Relaxed crystal structures

Lu2AlSi2 (Immm), relaxed in r2SCAN:
{"group": "Immm", "cell": {"a": 3.999, "b": 5.621, "c": 8.394}, "sites": [["Lu", "4i", 0, 0, 0.2895], ["Al", "2b", 0, 0.5, 0.5], ["Si", "4g", 0, 0.2892, 0]]}

LuAl2Si2 (P-3m1), relaxed in r2SCAN:
{"group": "P-3m1", "cell": {"a": 4.16, "c": 6.406}, "sites": [["Lu", "1a", 0, 0, 0], ["Al", "2d", "1/3", "2/3", 0.6471], ["Si", "2d", "1/3", "2/3", 0.2538]]}

LuAl2GeSi (P3m1), relaxed in r2SCAN:
{"group": "P3m1", "cell": {"a": 4.183, "c": 6.457}, "sites": [["Lu", "1a", 0, 0, 0], ["Al", "1b", "1/3", "2/3", 0.6354], ["Al", "1c", "2/3", "1/3", 0.3425], ["Si", "1b", "1/3", "2/3", 0.248], ["Ge", "1c", "2/3", "1/3", 0.7413]]}

LuGaAlSi2 (P3m1), relaxed in r2SCAN:
{"group": "P3m1", "cell": {"a": 4.197, "c": 6.333}, "sites": [["Lu", "1a", 0, 0, 0], ["Al", "1b", "1/3", "2/3", 0.6549], ["Ga", "1c", "2/3", "1/3", 0.3481], ["Si", "1b", "1/3", "2/3", 0.2611], ["Si", "1c", "2/3", "1/3", 0.7466]]}

CaGaAlSi2 (P3m1), relaxed in r2SCAN:
{"group": "P3m1", "cell": {"a": 4.125, "c": 7.11}, "sites": [["Ca", "1a", 0, 0, 0], ["Al", "1b", "1/3", "2/3", 0.6362], ["Ga", "1c", "2/3", "1/3", 0.3685], ["Si", "1b", "1/3", "2/3", 0.2692], ["Si", "1c", "2/3", "1/3", 0.7373]]}

Ca3SiBr (P3m1), relaxed in r2SCAN:
{"group": "P3m1", "cell": {"a": 4.111, "c": 10.892}, "sites": [["Si", "1a", 0, 0, 0], ["Ca", "1b", "1/3", "2/3", 0.1541], ["Br", "1c", "2/3", "1/3", 0.3537], ["Ca", "1a", 0, 0, 0.5487], ["Ca", "1c", "2/3", "1/3", 0.8411]]}

CaAl2SiP (P3m1), relaxed in r2SCAN:
{"group": "P3m1", "cell": {"a": 4.196, "c": 6.664}, "sites": [["Ca", "1a", 0, 0, 0], ["Al", "1b", "1/3", "2/3", 0.6402], ["Al", "1c", "2/3", "1/3", 0.3648], ["Si", "1b", "1/3", "2/3", 0.2713], ["P", "1c", "2/3", "1/3", 0.732]]}

SrAl2SiP (P3m1), relaxed in r2SCAN:
{"group": "P3m1", "cell": {"a": 4.244, "c": 7.023}, "sites": [["Sr", "1a", 0, 0, 0], ["Al", "1b", "1/3", "2/3", 0.6332], ["Al", "1c", "2/3", "1/3", 0.3713], ["Si", "1b", "1/3", "2/3", 0.284], ["P", "1c", "2/3", "1/3", 0.7195]]}

ThBeAlSi2 (P3m1), relaxed in r2SCAN:
{"group": "P3m1", "cell": {"a": 4.057, "c": 6.909}, "sites": [["Th", "1a", 0, 0, 0], ["Al", "1b", "1/3", "2/3", 0.6236], ["Be", "1c", "2/3", "1/3", 0.3447], ["Si", "1b", "1/3", "2/3", 0.27], ["Si", "1c", "2/3", "1/3", 0.7208]]}

ScAl2Si2 (P-3m1), relaxed in PBEsol:
{"group": "P-3m1", "cell": {"a": 4.113, "c": 6.178}, "sites": [["Sc", "1a", 0, 0, 0], ["Al", "2d", "1/3", "2/3", 0.6503], ["Si", "2d", "1/3", "2/3", 0.2407]]}

AcAl2Si2 (P-3m1), relaxed in r2SCAN:
{"group": "P-3m1", "cell": {"a": 4.272, "c": 7.28}, "sites": [["Ac", "1a", 0, 0, 0], ["Al", "2d", "1/3", "2/3", 0.6313], ["Si", "2d", "1/3", "2/3", 0.2833]]}

Li3PtSi (R3m), relaxed in r2SCAN:
{"group": "R3m", "cell": {"a": 4.158, "c": 13.781}, "sites": [["Li", "3a", 0, 0, 0], ["Li", "3a", 0, 0, 0.4065], ["Li", "3a", 0, 0, 0.594], ["Pt", "3a", 0, 0, 0.1822], ["Si", "3a", 0, 0, 0.8222]]}

Li3PtSi (R3m), relaxed in PBEsol:
{"group": "R3m", "cell": {"a": 4.14, "c": 13.657}, "sites": [["Li", "3a", 0, 0, 0], ["Li", "3a", 0, 0, 0.4061], ["Li", "3a", 0, 0, 0.5966], ["Pt", "3a", 0, 0, 0.1836], ["Si", "3a", 0, 0, 0.8216]]}

Li3NiSi (R3m), relaxed in PBEsol:
{"group": "R3m", "cell": {"a": 3.997, "c": 13.611}, "sites": [["Li", "3a", 0, 0, 0], ["Li", "3a", 0, 0, 0.4039], ["Li", "3a", 0, 0, 0.5883], ["Ni", "3a", 0, 0, 0.1761], ["Si", "3a", 0, 0, 0.8187]]}

Li3PdSi (R3m), relaxed in PBEsol:
{"group": "R3m", "cell": {"a": 4.178, "c": 13.546}, "sites": [["Li", "3a", 0, 0, 0], ["Li", "3a", 0, 0, 0.4056], ["Li", "3a", 0, 0, 0.5953], ["Pd", "3a", 0, 0, 0.1824], ["Si", "3a", 0, 0, 0.8178]]}

Li2MgIrSi (R3m), relaxed in PBEsol:
{"group": "R3m", "cell": {"a": 4.182, "c": 13.882}, "sites": [["Li", "3a", 0, 0, 0], ["Li", "3a", 0, 0, 0.4009], ["Mg", "3a", 0, 0, 0.5958], ["Ir", "3a", 0, 0, 0.1818], ["Si", "3a", 0, 0, 0.8185]]}
